Relaxed surfaces of GdCu3Mn4O12 (Im-3)

Miller indices refer to the conventional cell with roughly a = 7.3 Å. A slab's termination, or an adsorbate's site, needn't be the most stable one. Unless it was free, the lattice is the bulk crystal's, which may come from another functional.

A (110) slab with H added as an adsorbate (6 Cu, 2 Gd, 1 H, 8 Mn and 24 O atoms, net moment 7 μB), relaxed in RPBE with the first 20 atoms held:
41
Lattice="6.3886 0 0 -2.1295 6.0232 0 0 0 25.1875" pbc="T T F"
O 1.769 0.636 6.48
O 4.249 4.144 6.48
O 4.179 1.563 6.797
Cu -2.036 5.957 7.274
Mn 3.167 0.061 7.424
Mn 5.258 3.017 7.424
Gd 2.265 2.916 7.46
O 0.314 4.295 7.635
O 0.188 1.721 8.238
O 2.699 5.273 8.238
O 2.668 0.997 8.983
O 4.208 3.176 8.983
O 1.619 3.372 9.858
Mn 1.065 1.506 9.979
Cu 4.259 1.506 9.979
Cu 0 4.517 9.979
Mn 3.194 4.517 9.979
O -1.619 5.662 10.1
O -0.51 1.973 11.031
O 2.228 5.846 11.031
O 2.03 1.262 11.65
O 3.745 3.692 11.658
O -0.115 4.589 11.978
Cu 2.117 3.026 12.532
Mn 5.32 3.001 12.578
Gd -2.112 6.01 12.626
Mn 1.064 6.01 12.608
O 4.411 1.399 13.22
O 0.532 2.337 13.471
O 2.183 4.75 13.497
O 2.074 0.182 14.184
O 4.778 4.031 14.166
O 5.951 0.28 15.249
Cu 4.434 1.501 15.248
Mn 1.1 1.658 15.165
Mn 3.184 4.428 15.195
Cu 0.005 4.481 15.222
O 2.832 2.563 15.541
O 0.062 2.735 16.106
O 1.649 4.958 16.309
H 1.559 4.309 17.033

A (110) slab (6 Cu, 2 Gd, 8 Mn and 24 O atoms, net moment 6 μB), relaxed in RPBE with the first 20 atoms held:
40
Lattice="6.3886 0 0 -2.1295 6.0232 0 0 0 25.1875" pbc="T T F"
O 1.769 0.636 6.48
O 4.249 4.144 6.48
O 4.179 1.563 6.797
Cu -2.036 5.957 7.274
Mn 3.167 0.061 7.424
Mn 5.258 3.017 7.424
Gd 2.265 2.916 7.46
O 0.314 4.295 7.635
O 0.188 1.721 8.238
O 2.699 5.273 8.238
O 2.668 0.997 8.983
O 4.208 3.176 8.983
O 1.619 3.372 9.858
Mn 1.065 1.506 9.979
Cu 4.259 1.506 9.979
Cu 0 4.517 9.979
Mn 3.194 4.517 9.979
O -1.619 5.662 10.1
O -0.51 1.973 11.031
O 2.228 5.846 11.031
O 2.038 1.256 11.655
O 3.754 3.682 11.655
O -0.102 4.588 11.984
Cu 2.128 3.013 12.526
Mn 3.164 0.018 12.608
Mn 5.294 3.031 12.608
Gd -2.119 6.014 12.639
O 4.396 1.409 13.213
O 0.535 2.336 13.472
O 2.234 4.738 13.471
O 2.042 0.196 14.153
O 4.752 4.029 14.155
O 5.913 0.334 15.227
Cu 4.299 1.458 15.236
Mn 1.014 1.72 15.157
Cu -0.025 4.534 15.236
Mn 2.978 4.487 15.156
O 2.71 2.594 15.459
O 0.018 2.785 16.081
O 1.64 5.077 16.079

A (110) slab with Cl added as an adsorbate (1 Cl, 6 Cu, 2 Gd, 8 Mn and 24 O atoms, net moment 5 μB), relaxed in RPBE with the first 20 atoms held:
41
Lattice="6.3886 0 0 -2.1295 6.0232 0 0 0 25.1875" pbc="T T F"
O 0.032 2.776 6.615
O 1.652 5.068 6.615
O 2.724 2.591 7.228
O 5.917 0.334 7.463
Cu 4.314 1.467 7.454
Mn 1.028 1.7 7.531
Cu -0.013 4.526 7.469
Mn 2.999 4.487 7.531
O 2.055 0.185 8.548
O 4.77 4.024 8.548
O 0.532 2.323 9.216
O 2.246 4.747 9.216
O 4.358 1.436 9.475
Gd 0 0 10.1
Mn 3.194 0 10.1
Mn -1.065 3.012 10.1
Cu 2.13 3.012 10.1
O -0.099 4.587 10.725
O 2.031 1.259 11.031
O 3.749 3.689 11.031
O -0.496 1.952 11.665
O 2.242 5.829 11.657
O -1.613 5.655 12.586
Mn 1.06 1.494 12.743
Cu 4.261 1.47 12.658
Cu 0.03 4.517 12.721
Mn 3.182 4.554 12.723
O 1.636 3.363 12.834
O 2.652 0.979 13.695
O 4.167 3.153 13.652
O 0.151 1.747 14.419
O 2.699 5.291 14.407
O 0.156 4.383 14.708
Mn 5.204 3.051 15.136
Mn 3.112 0.051 15.334
Gd 2.228 2.98 15.338
Cu -2.072 6 15.38
O 4.126 1.62 15.837
O 4.33 4.178 16.128
O 1.686 0.711 16.158
Cl 1.521 4.825 17.289
